Relaxed crystal structures

BiBr (C2/m), relaxed in r2SCAN+D4:
{"group": "C2/m", "cell": {"a": 13.541, "b": 4.246, "c": 10.798, "beta": 113.88}, "sites": [["Bi", "4i", 0.3261, 0, 0.9932], ["Bi", "4i", 0.4577, 0, 0.2987], ["Br", "4i", 0.8406, 0, 0.3694], ["Br", "4i", 0.076, 0, 0.2318]]}

BiAuBr6 (C2/c), relaxed in r2SCAN+D4:
{"group": "C2/c", "cell": {"a": 10.861, "b": 8.153, "c": 13.008, "beta": 106.07}, "sites": [["Bi", "4e", 0, 0.2991, 0.25], ["Au", "4a", 0, 0, 0], ["Br", "8f", 0.1878, 0.5195, 0.3018], ["Br", "8f", 0.0356, 0.2949, 0.031], ["Br", "8f", 0.8558, -0.0014, 0.1161]]}

BiSiBr5 (P21/m), relaxed in r2SCAN+D4:
{"group": "P2_1/m", "cell": {"a": 7.209, "b": 8.327, "c": 8.677, "beta": 83.98}, "sites": [["Bi", "2e", 1.0334, 0.25, -0.0115], ["Si", "2e", 0.8423, 0.25, 0.2799], ["Br", "2e", 0.0377, 0.25, 0.4598], ["Br", "4f", 0.66, 0.0355, 0.3181], ["Br", "4f", 0.218, -0.0267, 0.12]]}

BiSbBr2 (C2/m), relaxed in r2SCAN+D4:
{"group": "C2/m", "cell": {"a": 13.59, "b": 4.164, "c": 10.816, "beta": 114.82}, "sites": [["Sb", "4i", 0.3213, 0, 0.997], ["Bi", "4i", 0.4557, 0, 0.2963], ["Br", "4i", 0.8394, 0, 0.371], ["Br", "4i", 0.0718, 0, 0.2268]]}

BiGaBr4 (C2/m), relaxed in r2SCAN+D4:
{"group": "C2/m", "cell": {"a": 14.441, "b": 4.003, "c": 14.433, "beta": 106.34}, "sites": [["Bi", "4i", 0.9342, 0, 0.115], ["Ga", "4i", 0.9591, 0, 0.3116], ["Br", "4i", 0.5828, 0, 0.1349], ["Br", "4i", 0.2935, 0, 0.1216], ["Br", "4i", 0.5587, 0, 0.389], ["Br", "4i", 0.8283, 0, 0.3722]]}

Bi2Sb2Br3Cl (Pm), relaxed in r2SCAN+D4:
{"group": "Pm", "cell": {"a": 13.405, "b": 4.146, "c": 10.773, "beta": 114.88}, "sites": [["Sb", "1a", 0.323, 0, 0.997], ["Sb", "1a", 0.6689, 0, 0.0006], ["Sb", "1b", 0.8156, 0.5, 0.9995], ["Sb", "1b", 0.18, 0.5, 0.0077], ["Bi", "1a", 0.4611, 0, 0.2959], ["Bi", "1a", 0.5403, 0, 0.6976], ["Bi", "1b", 0.9501, 0.5, 0.3005], ["Bi", "1b", 0.0394, 0.5, 0.7082], ["Cl", "1b", 0.3519, 0.5, 0.3616], ["Cl", "1b", 0.5653, 0.5, 0.2279], ["Br", "1a", 0.8297, 0, 0.3725], ["Br", "1a", 0.071, 0, 0.2343], ["Br", "1a", 0.1549, 0, 0.6296], ["Br", "1a", 0.925, 0, 0.7832], ["Br", "1b", 0.6614, 0.5, 0.627], ["Br", "1b", 0.4173, 0.5, 0.7578]]}
